Relaxed crystal structures

KMn(CO3)F (P-6c2), relaxed in r2SCAN:
{"group": "P-6c2", "cell": {"a": 5.114, "c": 8.433}, "sites": [["K", "2a", 0, 0, 0], ["Mn", "2d", "1/3", "2/3", 0.25], ["C", "2f", "2/3", "1/3", 0.25], ["O", "6k", 0.3959, 0.1072, 0.25], ["F", "2c", "1/3", "2/3", 0]]}

Ba2MnO2(CO3) (Pc), relaxed in r2SCAN:
{"group": "Pc", "cell": {"a": 7.678, "b": 5.905, "c": 5.897, "beta": 89.85}, "sites": [["Ba", "2a", 0.23, 0.2575, 0.5], ["Ba", "2a", 0.7656, 0.2539, 0.5062], ["Mn", "2a", 0.0083, 0.245, 0.0024], ["O", "2a", -0.0095, 0.0027, 0.2516], ["O", "2a", 0.9971, 0.5015, 0.2542], ["C", "2a", 0.4701, 0.2569, 1.0244], ["O", "2a", 0.5084, 0.4069, 0.1746], ["O", "2a", 0.5866, 0.1456, 0.9171], ["O", "2a", 0.3059, 0.2168, 0.983]]}

Na3Mn(CO3)As (P21), relaxed in r2SCAN:
{"group": "P2_1", "cell": {"a": 4.229, "b": 4.159, "c": 15.81, "beta": 88.01}, "sites": [["Na", "2a", 0.2251, 0, 0.0058], ["Na", "2a", 0.3677, 0.4421, 0.2123], ["Na", "2a", 0.7771, 0.9328, 0.3432], ["Mn", "2a", 0.2504, 0.9331, 0.5006], ["As", "2a", 0.2617, 0.4332, 0.4055], ["C", "2a", 0.7896, 0.8883, 0.1335], ["O", "2a", 1.009, 0.6755, 0.1262], ["O", "2a", 0.6991, 0.0277, 0.0644], ["O", "2a", 0.6557, 0.9584, 0.205]]}

K3MnSbCO3 (P21), relaxed in r2SCAN:
{"group": "P2_1", "cell": {"a": 4.7, "b": 4.663, "c": 17.838, "beta": 86.53}, "sites": [["K", "2a", 0.2375, 0, 0.0053], ["K", "2a", 0.3817, 0.4196, 0.2005], ["K", "2a", 0.7876, 0.9121, 0.3421], ["Mn", "2a", 0.25, 0.9121, 0.5002], ["Sb", "2a", 0.2699, 0.4121, 0.4126], ["C", "2a", 0.7986, 0.8821, 0.1322], ["O", "2a", 0.9944, 0.6909, 0.1196], ["O", "2a", 0.7081, 0.0239, 0.0748], ["O", "2a", 0.6892, 0.9298, 0.1983]]}

Na3Mn(CO3)As (P21), relaxed in r2SCAN:
{"group": "P2_1", "cell": {"a": 4.427, "b": 4.42, "c": 14.636, "beta": 90.64}, "sites": [["Na", "2a", 0.229, 0.0173, 0.0015], ["Na", "2a", 0.2242, 0, 0.2738], ["Na", "2a", 0.742, 0.5204, 0.2729], ["Mn", "2a", 0.25, 0.0001, 0.5002], ["As", "2a", 0.2467, 0.5001, 0.4062], ["C", "2a", 0.8037, 0.9412, 0.1361], ["O", "2a", 0.0086, 0.7344, 0.1389], ["O", "2a", 0.7122, 0.0412, 0.0576], ["O", "2a", 0.6962, 0.0437, 0.2117]]}

K3Mn(CO3)As (P21), relaxed in r2SCAN:
{"group": "P2_1", "cell": {"a": 4.366, "b": 4.386, "c": 18.122, "beta": 85.35}, "sites": [["K", "2a", 0.2474, 0.3543, 0.0272], ["K", "2a", 0.3591, 0.53, 0.2107], ["K", "2a", 0.8004, 1.0135, 0.3501], ["Mn", "2a", 0.25, 1.0134, 0.4999], ["As", "2a", 0.2765, 0.5133, 0.421], ["C", "2a", 0.8667, 1.0042, 0.1354], ["O", "2a", 1.0711, 0.8391, 0.0982], ["O", "2a", 0.7103, 0.1996, 0.1003], ["O", "2a", 0.8233, 0.9775, 0.2062]]}

Li3Mn2CAs2 (C2/m), relaxed in r2SCAN:
{"group": "C2/m", "cell": {"a": 5.997, "b": 5.85, "c": 15.251, "beta": 98.02}, "sites": [["Li", "8j", 0.3514, 0.2424, 0.0925], ["Li", "4h", 0, 0.25, 0.5], ["Mn", "8j", 0.428, 0.2499, 0.2965], ["As", "4i", 0.6437, 0, 0.1995], ["As", "4i", 0.2123, 0, 0.3937], ["C", "4i", 0.0962, 0, 0.0223]]}

MnFe(BO3)(CO3) (P2/c), relaxed in r2SCAN:
{"group": "P2/c", "cell": {"a": 5.666, "b": 4.679, "c": 7.351, "beta": 104.46}, "sites": [["Fe", "2a", 0, 0, 0], ["Mn", "2b", 0.5, 0.5, 0], ["B", "2e", 0, 0.5075, 0.25], ["C", "2f", 0.5, 1.0013, 0.25], ["O", "2e", 0, 0.2106, 0.25], ["O", "4g", 0.1406, 0.6552, 0.4009], ["O", "2f", 0.5, 0.273, 0.25], ["O", "4g", 0.356, 0.8618, 0.1163]]}

MnFe(BO3)(CO3) (P2/c), relaxed in r2SCAN+U:
{"group": "P2/c", "cell": {"a": 5.718, "b": 4.696, "c": 7.378, "beta": 104.61}, "sites": [["Fe", "2a", 0, 0, 0], ["Mn", "2b", 0.5, 0.5, 0], ["B", "2e", 0, 0.5105, 0.25], ["C", "2f", 0.5, 1.0028, 0.25], ["O", "2e", 0, 0.2138, 0.25], ["O", "4g", 0.1359, 0.6577, 0.4017], ["O", "2f", 0.5, 0.2728, 0.25], ["O", "4g", 0.3539, 0.8634, 0.1183]]}
